Relaxed surfaces of CaHf3N4 (R-3m)

Miller indices refer to the conventional cell with roughly a = 3.2 Å, c = 32.4 Å. A slab's termination, or an adsorbate's site, needn't be the most stable one. Unless it was free, the lattice is the bulk crystal's, which may come from another functional.

A (01-18) slab with CaHf3N2 beyond the crystal's formula (Ca10Hf30N38), relaxed in r2SCAN:
78
Lattice="3.2331 0 0 0 26.2751 0 0 0 24.5262" pbc="T T F"
Ca 1.617 5.496 7.398
Ca 1.617 18.321 7.542
N 0 0.114 7.558
Hf 1.617 1.565 7.631
N 0 16.399 7.608
N 0 7.204 7.716
N 0 10.262 7.7
N 0 23.216 7.672
N 0 13.356 7.754
Hf 1.617 15.011 7.805
N 0 20.193 7.789
Hf 1.617 24.801 7.811
Hf 1.617 8.709 7.886
Hf 1.617 11.788 7.912
Hf 1.617 21.675 7.868
N 1.617 1.728 9.678
Ca 0 3.632 9.823
Hf 0 0.192 9.91
N 1.617 5.483 9.934
Hf 0 6.935 9.94
N 1.617 14.906 9.882
N 1.617 24.876 9.94
N 1.617 8.589 10.004
N 1.617 11.831 10.046
Ca 0 16.76 10.028
Hf 0 20.003 10.011
N 1.617 21.663 9.976
Hf 0 23.29 10.03
Hf 0 10.229 10.063
Hf 0 13.397 10.096
N 1.617 18.571 10.069
N 0 0.163 12.114
Ca 1.617 1.981 12.143
N 0 3.819 12.25
Hf 1.617 5.341 12.219
N 0 6.962 12.171
N 0 20.097 12.226
Hf 1.617 24.944 12.163
Hf 1.617 8.567 12.263
Hf 1.617 11.794 12.307
N 0 13.316 12.277
Hf 1.617 21.705 12.263
N 0 23.313 12.3
N 0 10.173 12.355
Ca 1.617 15.153 12.383
N 0 16.972 12.412
Hf 1.617 18.466 12.363
Hf 0 3.738 14.43
Ca 0 0.375 14.498
N 1.617 5.304 14.48
Hf 0 6.906 14.463
N 1.617 8.545 14.522
Hf 0 20.12 14.496
Hf 0 23.407 14.515
N 1.617 24.838 14.458
N 1.617 2.229 14.644
Hf 0 10.2 14.586
N 1.617 11.652 14.592
Hf 0 16.942 14.616
N 1.617 18.534 14.587
N 1.617 21.747 14.551
Ca 0 13.502 14.703
N 1.617 15.407 14.848
Hf 1.617 5.347 16.614
Hf 1.617 8.426 16.64
Hf 1.617 2.124 16.721
Hf 1.617 18.609 16.715
Hf 1.617 21.735 16.659
N 0 23.216 16.737
N 0 3.779 16.773
N 0 6.873 16.826
N 0 9.931 16.81
N 0 0.736 16.918
Hf 1.617 15.569 16.895
N 0 20.194 16.855
N 0 17.021 16.968
Ca 1.617 25.089 16.984
Ca 1.617 11.639 17.128

A (01-18) slab with CaHf beyond the crystal's formula (Ca10Hf28N36), relaxed in r2SCAN:
74
Lattice="3.2331 0 0 0 26.2751 0 0 0 24.5262" pbc="T T F"
Ca 1.617 5.701 7.214
Ca 1.617 18.283 7.585
N 0 23.138 7.616
N 0 7.336 7.705
N 0 16.4 7.701
N 0 10.343 7.753
N 0 13.4 7.846
N 0 20.082 7.837
Hf 1.617 24.618 7.768
Hf 1.617 8.811 7.905
Hf 1.617 15.025 7.902
Hf 1.617 21.589 7.891
Hf 1.617 11.849 7.992
Ca 0 3.583 9.624
N 1.617 1.677 9.71
Hf 0 0.35 9.757
N 1.617 5.504 9.849
Hf 0 6.947 9.889
Hf 0 23.239 9.94
N 1.617 24.842 9.871
N 1.617 8.628 10.02
N 1.617 14.932 9.989
Hf 0 19.973 10.029
N 1.617 21.604 10.024
Hf 0 10.276 10.111
N 1.617 11.858 10.141
Ca 0 16.759 10.125
Hf 0 13.408 10.186
N 1.617 18.555 10.161
N 0 0.12 11.967
Ca 1.617 1.995 12.07
N 0 3.817 12.139
Hf 1.617 5.318 12.119
N 0 6.963 12.132
Hf 1.617 24.925 12.064
N 0 23.308 12.235
Hf 1.617 8.567 12.263
N 0 20.101 12.291
Hf 1.617 21.705 12.263
N 0 10.172 12.394
Hf 1.617 11.817 12.407
N 0 13.318 12.387
Ca 1.617 15.14 12.456
Hf 1.617 18.485 12.462
N 0 17.014 12.559
Hf 0 3.727 14.341
Ca 0 0.376 14.401
N 1.617 5.277 14.385
Hf 0 6.859 14.415
N 1.617 24.855 14.365
N 1.617 2.203 14.538
N 1.617 8.506 14.506
N 1.617 21.806 14.503
Hf 0 23.437 14.497
Hf 0 10.188 14.637
Hf 0 20.171 14.586
N 1.617 11.631 14.677
N 1.617 18.568 14.655
N 1.617 15.458 14.816
Hf 0 16.784 14.769
Ca 0 13.552 14.902
Hf 1.617 5.285 16.534
Hf 1.617 2.11 16.624
Hf 1.617 8.324 16.621
Hf 1.617 21.821 16.635
N 0 3.735 16.68
N 0 23.328 16.689
N 0 0.735 16.826
N 0 6.792 16.773
N 0 9.799 16.821
Hf 1.617 18.792 16.758
N 0 20.272 16.91
Ca 1.617 25.127 16.941
Ca 1.617 11.434 17.313
